Relaxed surfaces of Ba4PtO6 (R-3c)

Miller indices refer to the conventional cell with roughly a = 10.2 Å, c = 12.7 Å. A slab's termination, or an adsorbate's site, needn't be the most stable one. Unless it was free, the lattice is the bulk crystal's, which may come from another functional.

A (11-20) slab (16 Ba, 24 O and 4 Pt atoms), relaxed in r2SCAN:
44
Lattice="7.2745 0 0 0.1234 10.3305 0 0 0 24.7005" pbc="T T F"
Ba 1.146 0.684 8.08
Ba 2.553 4.481 8.08
O 0.61 6.229 8.145
O 3.212 9.267 8.145
Ba 5.548 7.748 8.484
O 3.155 1.827 8.865
O 0.544 3.338 8.865
O 5.219 5.199 9.158
O 5.878 10.296 9.158
Ba 5.487 2.583 9.497
Ba 1.911 7.748 9.742
Pt 3.722 0.005 9.79
Pt 7.251 5.161 9.79
O 1.964 5.201 10.457
O 1.858 10.295 10.457
O 6.863 6.946 10.772
O 4.234 8.549 10.772
Ba 1.849 2.583 11.3
O 4.313 1.118 11.461
O 6.66 4.047 11.461
Ba 4.534 5.822 11.691
Ba 6.562 9.674 11.691
Ba 0.897 5.822 13.009
Ba 2.925 9.674 13.009
O 0.676 1.118 13.239
O 3.023 4.047 13.239
Ba 5.487 2.583 13.4
O 3.226 6.946 13.928
O 0.597 8.549 13.928
O 5.602 5.201 14.244
O 5.495 10.295 14.244
Pt 0.085 0.005 14.91
Pt 3.614 5.161 14.91
Ba 5.548 7.748 14.959
Ba 1.849 2.583 15.203
O 1.582 5.199 15.543
O 2.24 10.296 15.543
O 6.792 1.827 15.835
O 4.181 3.338 15.835
Ba 1.911 7.748 16.217
Ba 4.783 0.684 16.62
Ba 6.19 4.481 16.62
O 4.247 6.229 16.556
O 6.85 9.267 16.556

A (01-12) slab (16 Ba, 24 O and 4 Pt atoms), relaxed in r2SCAN with the first 16 atoms held:
44
Lattice="7.2745 0 0 0 10.2439 0 0 0 26.1305" pbc="T T F"
Ba 2.703 7.011 11.16
Ba 6.34 8.355 11.16
O 3.034 1.701 11.569
O 6.671 3.421 11.569
O 0.36 6.139 12.259
O 3.998 9.227 12.259
Ba 1.726 0 13.065
Ba 5.363 1.343 13.065
Ba 1.726 3.779 13.065
Ba 5.363 5.122 13.065
O 3.092 6.139 13.871
O 6.729 9.227 13.871
O 0.418 1.701 14.562
O 4.055 3.421 14.562
Ba 0.749 7.011 14.97
Ba 4.387 8.355 14.97
Ba 1.304 5.361 7.89
Ba 4.941 10.005 7.89
O 3.158 1.106 8.741
O 6.795 4.016 8.741
O 0.449 6.787 9.466
O 4.086 8.579 9.466
Ba 0.83 1.838 9.848
Ba 4.467 3.284 9.848
O 5.54 0.653 10.209
O 1.902 4.469 10.209
Pt 3.54 0.014 10.499
Pt 7.177 5.108 10.499
O 5.229 5.768 10.651
O 1.592 9.598 10.651
O 5.497 5.852 15.605
O 1.86 9.514 15.605
Pt 7.148 0.003 15.65
O 5.227 0.715 15.685
O 1.59 4.407 15.685
Pt 3.511 5.119 15.65
Ba 2.781 2.04 16.362
Ba 6.419 3.082 16.362
O 2.98 6.839 16.774
O 6.617 8.527 16.774
O 0.478 0.988 17.367
O 4.115 4.134 17.367
Ba 5.069 6.379 17.942
Ba 1.432 8.987 17.942

A (12-32) slab (32 Ba, 48 O and 8 Pt atoms), relaxed in r2SCAN:
88
Lattice="10.3312 0 0 0.0869 12.5638 0 0 0 27.6617" pbc="T T F"
Ba 7.927 3.552 7.406
O 10.058 2.712 8.244
O 9.145 5.57 8.25
Ba 0.604 7.328 8.331
Ba 2.09 2.219 8.365
O 1.703 4.867 8.374
O 6.221 2.316 8.502
O 1.003 12.321 8.953
Ba 6.246 12.554 9.038
O 8.653 11.454 9.224
Pt 10.337 4.35 9.437
Pt 10.382 10.561 9.519
O 1.887 9.37 9.653
O 9.384 8.807 9.945
Ba 4.537 8.522 10.076
Ba 7.935 6.464 10.335
Ba 9.551 1.181 10.36
O 8.607 3.791 10.41
O 5.319 5.989 10.359
O 1.213 3.127 10.633
Ba 2.854 5.215 10.644
O 0.322 5.997 10.684
Ba 2.745 11.66 10.651
O 4.251 1.142 10.838
Ba 6.059 3.207 10.973
O 5.221 10.87 11.041
O 7.028 0.542 11.345
O 0.283 10.978 11.431
Ba 7.862 10.366 11.614
O 6.322 8.129 11.945
Ba 0.861 8.303 12.017
O 3.5 7.44 12.1
Pt 5.246 0.017 12.277
Pt 5.277 6.384 12.408
O 7.043 5.313 12.672
Ba 9.845 4.302 12.802
O 4.17 4.68 12.858
Ba 2.744 2.22 12.965
O 0.13 1.575 13.232
O 3.534 12.048 13.179
O 5.373 1.701 13.482
Ba 4.581 9.5 13.64
Ba 7.905 1.036 13.695
O 6.394 11.495 13.729
O 9.45 9.526 13.933
Ba 7.853 7.422 13.967
Ba 0.932 11.522 14.022
O 0.053 6.757 14.18
O 5.297 6.882 14.43
O 1.979 8.974 14.483
Ba 2.682 6.238 14.697
O 1.256 3.778 14.804
Ba 5.913 4.156 14.86
O 8.714 3.144 14.99
Pt 0.149 2.074 15.254
Pt 0.18 8.441 15.385
Ba 4.566 0.154 15.644
O 1.927 1.017 15.562
O 9.435 0.329 15.717
Ba 7.982 10.655 16.048
O 5.23 10.043 16.231
O 8.729 7.916 16.317
O 0.293 10.152 16.621
Ba 9.698 5.251 16.689
O 1.175 7.315 16.824
O 5.104 2.461 16.978
Ba 2.573 3.243 17.018
O 4.213 5.331 17.029
Ba 2.768 9.361 17.01
Ba 7.822 1.994 17.326
O 0.107 2.469 17.303
O 7.151 4.667 17.251
Ba 6.207 7.277 17.302
Ba 0.976 12.499 17.586
O 6.46 12.214 17.717
O 3.626 11.652 18.009
Pt 5.463 10.461 18.143
Pt 5.42 4.108 18.225
O 7.191 9.567 18.438
Ba 9.598 8.467 18.624
O 4.511 8.701 18.709
O 9.537 6.142 19.16
Ba 4.823 1.13 19.33
O 3.723 3.591 19.287
Ba 3.336 6.239 19.297
O 6.613 2.888 19.411
O 5.7 5.746 19.418
Ba 7.831 4.906 20.256
